Relaxed structures from a DFT study of these cases:
- a full inhibitor layer of butylamine (bound by BuNH2 + OH* → C4H10N* + H2O) on amorphous SiO2 with 4.1 OH per nm²
- an inhibitor layer of butylamine (bound by BuNH2 + OH* → C4H10N* + H2O) on amorphous SiO2 with 4.1 OH per nm²

They can include metastable forms and reference structures, such as a clean host or a free molecule. Learned potentials proposed many of the starting structures, and made any amorphous part.

A slab (C16H48N4O56Si29), relaxed in r2SCAN+rVV10 with the first 34 atoms held:
153
Lattice="12.0481 0 0 -0.1842 12.0409 0 0 0 30" pbc="T T F"
H 6.495 8.504 6
H 1.397 2.37 6.221
H 5.891 4.253 6.189
H 11.44 11.547 6.235
O 0.269 11.591 6.618
O 0.771 2.226 6.933
O 8.161 3.645 7.092
H 10.633 4.226 7.212
Si 6.606 3.958 7.436
Si 6.571 8.685 7.449
Si 0.771 0.764 7.654
O 7.192 10.182 7.744
H 2.94 4.14 7.884
Si 9.444 3.98 8.027
O 5.941 2.668 8.148
O 7.549 7.546 8.092
O 5.076 8.57 8.086
O 2.237 0.405 8.21
O 6.488 5.182 8.481
O 9.145 0.083 8.704
O 11.695 0.874 8.784
O 9.067 5.368 8.81
O 3.884 10.753 8.875
O 9.703 2.679 8.951
Si 7.654 6.183 8.968
Si 7.948 10.878 9.001
Si 3.326 0.06 9.346
Si 10.2 1.178 9.301
Si 4.285 9.267 9.312
O 8.806 9.659 9.647
O 2.968 8.441 9.835
O 6.863 11.426 10.101
O 5.329 9.28 10.562
O 2.308 11.819 10.685
Si 3.013 4.299 9.33
O 3.02 5.895 9.463
O 4.47 1.163 9.662
Si 5.364 2.515 9.666
O 4.377 3.743 9.989
O 1.798 3.611 10.157
O 7.308 6.443 10.521
Si 2.856 7.022 10.576
O 6.531 2.63 10.795
O 10.331 1.087 10.904
Si 9.211 9.475 11.209
O 1.41 6.785 11.279
O 10.694 10.011 11.487
O 11.725 3.259 11.55
O 4.135 7.034 11.586
Si 1.29 3.314 11.667
O 9.014 7.962 11.709
Si 7.109 11.477 11.714
O 9.033 3.17 11.789
Si 10.441 2.35 11.924
Si 4.974 8.404 11.918
Si 7.589 2.445 12.014
Si 7.67 7.081 11.953
Si 2.013 0.292 12.135
O 7.916 0.865 12.069
O 8.204 10.368 12.098
O 1.971 1.928 12.213
O 0.328 11.823 12.358
O 6.417 7.983 12.498
O 1.671 4.574 12.657
Si 1.159 6.126 12.743
Si 11.416 10.617 12.798
O 5.895 11.232 12.758
O 3.978 9.244 12.873
O 7.979 5.986 13.086
O 11.689 6.139 13.335
O 2.754 11.615 13.261
O 10.723 1.825 13.414
O 0.231 9.364 13.354
O 7.069 2.805 13.503
O 1.927 7.185 13.724
O 10.369 11.271 13.865
Si 3.371 10.278 13.961
Si 1.14 8.48 14.363
H 8.059 10.259 14.433
Si 5.967 11.271 14.412
Si 10.263 0.722 14.517
H 3.457 3.241 14.501
H 1.11 2.203 14.727
Si 8.262 6.276 14.678
H 5.117 6.544 14.745
O 8.719 1.073 14.834
Si 11.181 6.593 14.832
O 9.663 7.13 14.769
O 6.16 0.767 14.907
Si 7.307 1.899 14.858
O 2.275 9.5 14.888
N 7.239 10.319 15.025
O 4.548 10.708 14.959
H 7.013 8.131 15.248
O 8.543 4.836 15.389
O 0.09 7.804 15.405
H 0.654 11.89 15.442
H 3.215 0.975 15.475
H 9.517 4.693 15.52
N 7.044 7.133 15.462
C 3.529 3.099 15.583
H 11.909 4.494 15.607
C 5.699 6.593 15.679
C 1.302 1.929 15.77
N 11.22 5.201 15.84
H 4.586 3.066 15.852
N 11.116 0.82 15.97
C 2.802 1.831 16.014
H 5.788 5.563 16.044
H 9.67 10.069 16.04
C 0.515 0.663 16.101
H 7.596 3.656 16.088
H 3.091 3.982 16.058
H 2.999 6.758 16.077
O 7.156 2.786 16.188
H 4.858 8.46 16.303
H 0.903 2.748 16.383
C 7.609 10.503 16.447
H 10.713 1.407 16.686
C 4.942 7.438 16.694
H 8.778 8.718 16.722
H 7.71 11.568 16.696
C 8.914 9.801 16.788
C 3.551 6.907 17.013
H 0.752 0.333 17.119
H 2.984 1.638 17.078
H 6.798 10.105 17.066
C 11.055 5.361 17.298
H 9.789 3.634 17.476
H 3.639 5.917 17.474
H 10.259 6.097 17.458
H 2.678 8.832 17.488
H 5.538 7.503 17.611
H 11.515 9.739 17.737
H 11.486 3.331 17.836
H -0.086 5.77 17.759
C 2.772 7.839 17.933
C 10.672 4.053 17.973
H 1.764 7.469 18.13
C 9.436 10.179 18.167
H 9.571 11.265 18.212
H 10.643 8.402 18.478
C 10.757 9.489 18.485
H 3.281 7.953 18.894
H 8.69 9.926 18.929
C 10.388 4.205 19.461
H 11.141 9.777 19.465
H 9.145 2.439 19.635
H 9.567 4.916 19.6
H 10.847 2.154 19.999
H 11.262 4.639 19.958
C 10.03 2.872 20.106
H 9.822 2.982 21.171
